Relaxed structures from a DFT study of the aqueous oxidation of the Ge-Si bond of GeHF2-SiH3 (a cluster model of SiGe) by HO2⁻; 3 further explicit waters, multistep oxidation

They can include metastable forms and fragments. Learned potentials proposed many of the starting structures.

The reactants' complex (2 F, 1 Ge, 11 H, 5 O and 1 Si atoms, charge -1, singlet), relaxed in B3LYP-D4 in a continuum of water:
20
pbc="F F F"
F -1.996 1.097 -1.728
Ge -0.358 1.047 -0.944
F 0.365 2.281 -2.078
Si -0.515 2.123 1.171
O -0.811 -1.956 0.59
O -1.548 -0.694 0.529
O 1.646 -1.389 1.182
O 2.242 1.038 0.141
O -0.984 -2.844 -1.878
H 0.273 -0.24 -1.463
H 0.181 3.43 1.095
H 0.098 1.269 2.209
H -1.952 2.343 1.47
H -2.373 -0.936 0.074
H 1.695 -1.375 2.149
H 0.666 -1.583 0.964
H 2.785 0.888 -0.647
H 2.094 0.134 0.527
H -0.891 -2.497 -0.933
H -0.619 -2.137 -2.431

The products' complex (2 F, 1 Ge, 11 H, 5 O and 1 Si atoms, charge -1, singlet), relaxed in B3LYP-D4 in a continuum of water:
20
pbc="F F F"
F -1.95 -0.031 0.76
Ge -0.325 0.082 1.716
F 1.348 0.264 2.603
Si 1.969 -1.716 0.61
O -2.332 0.682 -1.831
O -0.183 1.798 1.145
O -0.747 -1.68 -1.933
O -0.087 2.326 -1.556
O 0.422 -1.125 0.59
H -1.014 -0.354 3.004
H 2.978 -0.662 0.349
H 2.286 -2.409 1.882
H 2.028 -2.707 -0.494
H 0.616 2.191 1.532
H 0.693 1.873 -1.91
H -0.378 -1.515 -1.04
H -1.58 1.313 -1.895
H -0.075 2.13 -0.587
H -2.33 0.451 -0.877
H -1.339 -0.91 -2.069

An intermediate (2 F, 1 Ge, 11 H, 5 O and 1 Si atoms, charge -1, singlet), relaxed in B3LYP-D4 in a continuum of water:
20
pbc="F F F"
F 2.123 -0.612 -0.729
Ge 0.673 -1.179 0.479
F -0.742 -1.805 1.767
Si 0.94 0.697 1.929
O -3.162 -1.497 0.897
O -2.931 -2.121 -0.39
O -0.789 1.617 -1.524
O 1.926 1.799 -1.791
O -0.566 -1.037 -0.853
H 1.263 -2.591 0.521
H 1.347 0.214 3.273
H 1.956 1.657 1.43
H -0.371 1.385 2.041
H -2.284 -1.63 1.352
H -1.21 1.775 -2.382
H 0.175 1.792 -1.67
H 2.075 0.907 -1.388
H 2.321 2.426 -1.167
H -0.685 -0.092 -1.128
H -2.059 -1.707 -0.669

An intermediate (2 F, 1 Ge, 11 H, 5 O and 1 Si atoms, charge -1, singlet), relaxed in B3LYP-D4 in a continuum of water:
20
pbc="F F F"
F -1.156 -1.309 -2.403
Ge -2.005 0.409 -2.439
F -2.566 0.243 -0.615
Si 1.255 2.55 -0.129
O 1.372 0.937 0.371
O 0.971 0.898 1.771
O -1.29 -0.394 1.649
O -0.227 -2.898 1.145
O 1.038 -1.581 -0.878
H -0.625 1.14 -2.001
H 1.751 2.515 -1.52
H -0.141 3.025 -0.033
H 2.132 3.376 0.732
H 1.171 -0.696 -0.479
H 0.079 0.411 1.717
H -1.756 -0.165 0.811
H 0.317 -2.498 0.418
H -0.991 -1.328 1.53
H 0.412 -3.165 1.823
H 0.26 -1.471 -1.472

An intermediate (2 F, 1 Ge, 11 H, 5 O and 1 Si atoms, charge -1, singlet), relaxed in B3LYP-D4 in a continuum of water:
20
pbc="F F F"
F -0.655 -1.373 1.266
Ge 0.964 -0.3 1.659
F 2.548 0.743 1.936
Si -0.498 1.587 1.794
O 1.713 -0.657 -0.028
O 1.356 -1.924 -0.618
O -0.501 -1.022 -2.383
O 1.065 1.271 -1.887
O -2.54 -0.985 -0.531
H 1.367 -1.346 2.707
H -1.467 1.369 2.899
H -1.249 1.696 0.518
H 0.238 2.852 2.037
H 0.639 -1.666 -1.263
H -0.094 -0.129 -2.386
H -1.3 -0.939 -1.809
H 1.795 1.393 -2.512
H 1.409 0.638 -1.212
H -2.919 -0.106 -0.379
H -1.873 -1.105 0.192
